Relaxed structures: Fm-3m Pd(100) on Cmcm ZrSi2(010)

9 cells of Pd(100) on 5 of ZrSi2(010), with [01-1] along [10-2]; the film is strained by −0.4% and −0.9% in the plane and +1.1% along its normal. The learned potential PET-MAD placed the film on the substrate, for up to three pairs of terminations. DFT then relaxed up to 6 Å on each side of the interface, with the rest of the substrate held and the rest of the film rigid, and the same atoms of each slab alone.

The interface (Pd54Si40Zr20), relaxed in r2SCAN+rVV10:
114
Lattice="-7.3272 3.682 0 -3.6636 -7.3641 0 0 0 38.4" pbc="T T F"
Zr -8.247 -3.683 7.133
Zr -4.583 -3.683 7.133
Zr -8.247 -0.001 7.133
Zr -4.583 -0.001 7.133
Zr -0.92 -0.001 7.133
Si -6.413 -5.526 7.471
Si -2.75 -5.526 7.471
Si -6.413 -1.844 7.471
Si -2.75 -1.844 7.471
Si -6.413 1.838 7.471
Si -4.581 -5.524 9.158
Si -8.244 -1.842 9.158
Si -4.581 -1.842 9.158
Si -0.917 -1.842 9.158
Si -4.581 1.84 9.158
Zr -10.076 -3.684 10.065
Zr -6.413 -3.684 10.065
Zr -2.749 -3.684 10.065
Zr -6.413 -0.002 10.065
Zr -2.749 -0.002 10.065
Si -6.411 -5.523 12.177
Si -2.748 -5.523 12.177
Si -8.243 -3.682 12.179
Si -4.58 -3.682 12.179
Si -6.411 -1.841 12.177
Si -2.748 -1.841 12.177
Si -8.243 0 12.179
Si -4.58 0 12.179
Si -0.916 0 12.179
Si -6.411 1.841 12.177
Zr -4.58 -5.523 14.315
Zr -8.243 -1.841 14.315
Zr -4.58 -1.841 14.315
Zr -0.916 -1.841 14.315
Zr -4.58 1.841 14.315
Si -10.075 -3.682 15.11
Si -6.411 -3.682 15.11
Si -2.748 -3.682 15.11
Si -6.411 0 15.11
Si -2.748 0 15.11
Si -8.237 -3.679 16.631
Si -8.25 -0.003 16.632
Si -4.577 -0.016 16.63
Si -0.918 0.015 16.629
Si -4.579 -3.683 16.66
Zr -6.412 1.842 17.341
Zr -6.399 -5.539 17.487
Zr -10.065 -1.835 17.492
Zr -6.421 -1.849 17.485
Zr -2.759 -1.828 17.493
Si -6.573 0.053 19.438
Si -4.633 1.673 19.447
Si -9.902 -3.735 19.452
Si -0.862 -1.674 19.459
Si -8.239 -1.835 19.569
Si -2.756 0.005 19.573
Si -6.492 -3.818 19.746
Si -4.453 -5.615 19.754
Si -2.666 -3.557 19.753
Si -4.723 -1.772 19.753
Pd -8.426 -4.297 21.299
Pd -4.583 -3.699 21.297
Pd -0.306 -0.205 21.304
Pd -5.161 0.175 21.285
Pd -8.035 0.579 21.289
Pd -2.971 -1.454 21.442
Pd -6.162 -5.965 21.48
Pd -6.824 -2.097 21.463
Pd -9.659 -1.608 21.464
Pd -6.418 1.824 23.326
Pd -4.098 -5.583 23.478
Pd -6.461 -4.178 23.478
Pd -2.702 -3.208 23.474
Pd -5.059 -1.801 23.47
Pd -8.912 -3.054 23.613
Pd -7.584 -0.659 23.614
Pd -1.566 -0.677 23.612
Pd -3.949 0.658 23.618
Pd -5.808 -6.116 25.526
Pd -8.271 -4.904 25.5
Pd -10.71 -3.714 25.5
Pd -4.583 -3.692 25.469
Pd -6.995 -2.464 25.523
Pd -3.362 -1.269 25.527
Pd -9.499 -1.242 25.523
Pd -5.79 0.006 25.501
Pd -8.228 1.2 25.497
Pd -3.974 -5.535 27.476
Pd -6.417 -4.307 27.476
Pd -8.859 -3.08 27.476
Pd -2.753 -3.08 27.476
Pd -5.195 -1.853 27.476
Pd -7.638 -0.625 27.476
Pd -1.532 -0.625 27.476
Pd -3.974 0.602 27.476
Pd -6.417 1.829 27.476
Pd -5.806 -6.149 29.429
Pd -8.248 -4.922 29.429
Pd -10.691 -3.695 29.429
Pd -4.585 -3.695 29.429
Pd -7.027 -2.467 29.429
Pd -9.469 -1.24 29.429
Pd -3.363 -1.24 29.429
Pd -5.806 -0.012 29.429
Pd -8.248 1.215 29.429
Pd -3.973 -5.536 31.369
Pd -6.416 -4.309 31.369
Pd -8.858 -3.082 31.369
Pd -2.752 -3.081 31.369
Pd -5.195 -1.854 31.369
Pd -7.637 -0.627 31.369
Pd -1.531 -0.627 31.369
Pd -3.973 0.601 31.369
Pd -6.416 1.828 31.369

The strained slab of Fm-3m Pd(100) alone (Pd54), relaxed in r2SCAN+rVV10:
54
Lattice="-7.3272 3.682 0 -3.6636 -7.3641 0 0 0 23.04" pbc="T T F"
Pd -5.804 -6.151 6.629
Pd -8.244 -4.92 6.629
Pd -10.689 -3.695 6.629
Pd -4.584 -3.696 6.63
Pd -7.024 -2.466 6.629
Pd -9.468 -1.24 6.629
Pd -3.361 -1.243 6.629
Pd -5.801 -0.012 6.629
Pd -8.245 1.213 6.629
Pd -3.973 -5.537 8.581
Pd -6.415 -4.309 8.582
Pd -8.857 -3.08 8.58
Pd -2.751 -3.083 8.581
Pd -5.193 -1.854 8.581
Pd -7.635 -0.626 8.58
Pd -1.53 -0.629 8.58
Pd -3.972 0.6 8.58
Pd -6.413 1.829 8.58
Pd -5.806 -6.151 10.535
Pd -8.247 -4.922 10.536
Pd -10.69 -3.696 10.535
Pd -4.584 -3.696 10.536
Pd -7.026 -2.467 10.535
Pd -9.468 -1.242 10.535
Pd -3.361 -1.242 10.536
Pd -5.803 -0.013 10.535
Pd -8.246 1.213 10.535
Pd -3.973 -5.537 12.495
Pd -6.415 -4.31 12.495
Pd -8.858 -3.082 12.495
Pd -2.752 -3.082 12.495
Pd -5.194 -1.855 12.495
Pd -7.637 -0.628 12.495
Pd -1.531 -0.628 12.495
Pd -3.973 0.6 12.495
Pd -6.415 1.827 12.495
Pd -5.805 -6.152 14.448
Pd -8.247 -4.924 14.448
Pd -10.69 -3.697 14.448
Pd -4.584 -3.697 14.448
Pd -7.026 -2.47 14.448
Pd -9.468 -1.242 14.448
Pd -3.362 -1.242 14.448
Pd -5.805 -0.015 14.448
Pd -8.247 1.212 14.448
Pd -3.972 -5.539 16.387
Pd -6.415 -4.311 16.387
Pd -8.857 -3.084 16.387
Pd -2.751 -3.084 16.387
Pd -5.194 -1.857 16.387
Pd -7.636 -0.629 16.387
Pd -1.53 -0.629 16.387
Pd -3.972 0.598 16.387
Pd -6.415 1.825 16.387

The interface (Pd54Si40Zr20), relaxed in r2SCAN+rVV10:
114
Lattice="-7.3272 3.682 0 -3.6636 -7.3641 0 0 0 38.4" pbc="T T F"
Si -4.582 -5.525 6.847
Si -8.246 -1.843 6.847
Si -4.582 -1.843 6.847
Si -0.919 -1.843 6.847
Si -4.582 1.839 6.847
Zr -10.078 -3.683 7.436
Zr -6.414 -3.683 7.436
Zr -2.751 -3.683 7.436
Zr -6.414 -0.001 7.436
Zr -2.751 -0.001 7.436
Si -6.412 -5.522 9.55
Si -2.748 -5.522 9.55
Si -6.412 -1.84 9.55
Si -2.748 -1.84 9.55
Si -6.412 1.842 9.55
Si -8.245 -3.681 9.553
Si -4.581 -3.681 9.553
Si -8.245 0.001 9.553
Si -4.581 0.001 9.553
Si -0.918 0.001 9.553
Zr -4.58 -5.523 11.701
Zr -8.243 -1.841 11.701
Zr -4.58 -1.841 11.701
Zr -0.916 -1.841 11.701
Zr -4.58 1.841 11.701
Si -10.075 -3.682 12.496
Si -6.411 -3.682 12.496
Si -2.748 -3.682 12.496
Si -6.411 0 12.496
Si -2.748 0 12.496
Si -8.243 -3.682 14.037
Si -4.58 -3.682 14.037
Si -8.243 0 14.037
Si -4.58 0 14.037
Si -0.916 0 14.037
Zr -6.411 -5.523 14.831
Zr -2.748 -5.523 14.831
Zr -6.411 -1.841 14.831
Zr -2.748 -1.841 14.831
Zr -6.411 1.841 14.831
Si -4.589 -5.554 16.985
Si -10.105 -3.684 16.998
Si -6.412 -3.681 16.962
Si -2.719 -3.679 16.997
Si -8.234 -1.808 16.986
Si -4.577 -1.846 16.983
Si -0.916 -1.84 17.021
Si -6.412 0.009 16.99
Si -2.748 -0.008 16.99
Si -4.582 1.849 16.984
Zr -4.568 -3.735 19.053
Zr -8.256 -3.624 19.058
Zr -4.579 0.001 19.077
Zr -8.186 0.016 19.16
Zr -0.975 -0.014 19.161
Si -6.505 -5.523 19.898
Si -2.751 -5.519 19.936
Si -6.315 -1.837 19.904
Si -2.818 -2.003 20.378
Si -6.343 1.998 20.371
Pd -5.038 -5.233 21.609
Pd -8.007 -4.899 21.628
Pd -4.814 -2.473 21.634
Pd -7.779 -2.139 21.616
Pd -3.137 -0.054 21.591
Pd -6.024 0.052 21.59
Pd -2.504 -4.034 21.703
Pd -10.309 -3.334 21.694
Pd -0.916 -1.838 21.744
Pd -6.418 -3.68 23.652
Pd -2.819 -2.265 23.749
Pd -7.788 -0.077 23.728
Pd -1.372 0.087 23.725
Pd -6.343 2.275 23.749
Pd -3.901 -4.809 23.919
Pd -8.934 -2.54 23.918
Pd -5.279 -1.158 23.893
Pd -3.885 1.162 23.892
Pd -0.918 -1.835 25.734
Pd -5.764 -5.489 25.777
Pd -8.222 -4.34 25.78
Pd -2.146 -4.246 25.813
Pd -10.685 -3.105 25.815
Pd -4.61 -3.014 25.781
Pd -7.068 -1.866 25.777
Pd -3.32 -0.593 25.812
Pd -5.846 0.601 25.811
Pd -3.973 -4.904 27.759
Pd -6.415 -3.677 27.759
Pd -8.858 -2.45 27.759
Pd -2.752 -2.45 27.759
Pd -5.194 -1.222 27.759
Pd -7.637 0.005 27.759
Pd -1.531 0.005 27.759
Pd -3.973 1.232 27.759
Pd -6.415 2.46 27.759
Pd -3.362 -6.746 29.712
Pd -5.805 -5.519 29.712
Pd -8.247 -4.292 29.712
Pd -2.141 -4.292 29.712
Pd -4.583 -3.064 29.712
Pd -7.026 -1.837 29.712
Pd -0.92 -1.837 29.712
Pd -3.362 -0.61 29.712
Pd -5.805 0.618 29.712
Pd -3.972 -4.906 31.652
Pd -6.415 -3.679 31.652
Pd -8.857 -2.451 31.652
Pd -2.751 -2.451 31.652
Pd -5.194 -1.224 31.652
Pd -7.636 0.003 31.652
Pd -1.53 0.003 31.652
Pd -3.972 1.231 31.652
Pd -6.415 2.458 31.652

The interface (Pd54Si40Zr20), relaxed in r2SCAN+rVV10:
114
Lattice="-7.3272 3.682 0 -3.6636 -7.3641 0 0 0 38.4" pbc="T T F"
Si -6.416 -5.528 6.963
Si -2.752 -5.528 6.963
Si -8.241 -3.681 6.964
Si -4.578 -3.681 6.964
Si -6.416 -1.846 6.963
Si -2.752 -1.846 6.963
Si -8.241 0.001 6.964
Si -4.578 0.001 6.964
Si -0.914 0.001 6.964
Si -6.416 1.836 6.963
Zr -4.581 -5.526 9.137
Zr -8.245 -1.844 9.137
Zr -4.581 -1.844 9.137
Zr -0.917 -1.844 9.137
Zr -4.581 1.838 9.137
Si -10.076 -3.684 9.879
Si -6.413 -3.684 9.879
Si -2.749 -3.684 9.879
Si -6.413 -0.002 9.879
Si -2.749 -0.002 9.879
Si -8.243 -3.682 11.437
Si -4.58 -3.682 11.437
Si -8.243 0 11.437
Si -4.58 0 11.437
Si -0.916 0 11.437
Zr -6.411 -5.523 12.232
Zr -2.748 -5.523 12.232
Zr -6.411 -1.841 12.232
Zr -2.748 -1.841 12.232
Zr -6.411 1.841 12.232
Si -4.58 -5.523 14.371
Si -10.075 -3.682 14.369
Si -6.411 -3.682 14.369
Si -2.748 -3.682 14.369
Si -8.243 -1.841 14.371
Si -4.58 -1.841 14.371
Si -0.916 -1.841 14.371
Si -6.411 0 14.369
Si -2.748 0 14.369
Si -4.58 1.841 14.371
Zr -8.241 -3.679 16.503
Zr -4.577 -3.681 16.489
Zr -8.239 0.001 16.504
Zr -4.575 0.001 16.509
Zr -0.915 0.001 16.509
Si -6.403 -5.522 17.339
Si -10.07 -1.836 17.334
Si -6.405 -1.84 17.342
Si -2.756 -1.839 17.346
Si -6.407 1.842 17.339
Si -4.566 -5.527 18.888
Si -8.238 -1.835 18.884
Si -4.581 -1.827 18.918
Si -0.925 -1.847 18.892
Si -4.559 1.852 18.906
Zr -10.076 -3.682 19.549
Zr -6.407 -3.686 19.556
Zr -2.745 -3.674 19.564
Zr -6.399 0.007 19.558
Zr -2.734 0.008 19.552
Pd -4.652 -6.167 21.312
Pd -8.206 -1.82 21.282
Pd -1.565 -1.683 21.331
Pd -4.426 -1.113 21.349
Pd -3.832 1.729 21.355
Pd -9.67 -4.185 21.906
Pd -3.209 -3.994 21.943
Pd -5.837 -3.309 21.905
Pd -6.72 0.549 21.92
Pd -2.684 0.032 23.343
Pd -7.667 -3.683 23.715
Pd -10.031 -2.334 23.702
Pd -6.339 -1.3 23.708
Pd -8.699 0.056 23.73
Pd -5.175 -4.972 23.778
Pd -3.868 -2.321 23.79
Pd -5.045 1.208 23.784
Pd -7.666 2.53 23.778
Pd -4.536 -6.708 25.712
Pd -6.972 -5.514 25.715
Pd -9.426 -4.255 25.7
Pd -3.288 -4.245 25.697
Pd -5.75 -3.06 25.7
Pd -8.184 -1.814 25.715
Pd -2.065 -1.788 25.719
Pd -4.502 -0.593 25.718
Pd -6.94 0.633 25.704
Pd -5.13 -4.879 27.676
Pd -7.572 -3.652 27.676
Pd -10.014 -2.425 27.676
Pd -3.909 -2.424 27.676
Pd -6.351 -1.197 27.676
Pd -8.793 0.03 27.676
Pd -2.687 0.03 27.676
Pd -5.13 1.257 27.676
Pd -7.572 2.485 27.676
Pd -4.519 -6.721 29.628
Pd -6.961 -5.494 29.628
Pd -9.404 -4.266 29.628
Pd -3.298 -4.266 29.628
Pd -5.74 -3.039 29.628
Pd -8.182 -1.812 29.628
Pd -2.076 -1.812 29.628
Pd -4.519 -0.584 29.628
Pd -6.961 0.643 29.628
Pd -5.129 -4.881 31.568
Pd -7.571 -3.654 31.568
Pd -10.014 -2.426 31.568
Pd -3.908 -2.426 31.568
Pd -6.35 -1.199 31.568
Pd -8.793 0.029 31.568
Pd -2.687 0.028 31.568
Pd -5.129 1.256 31.568
Pd -7.571 2.483 31.568
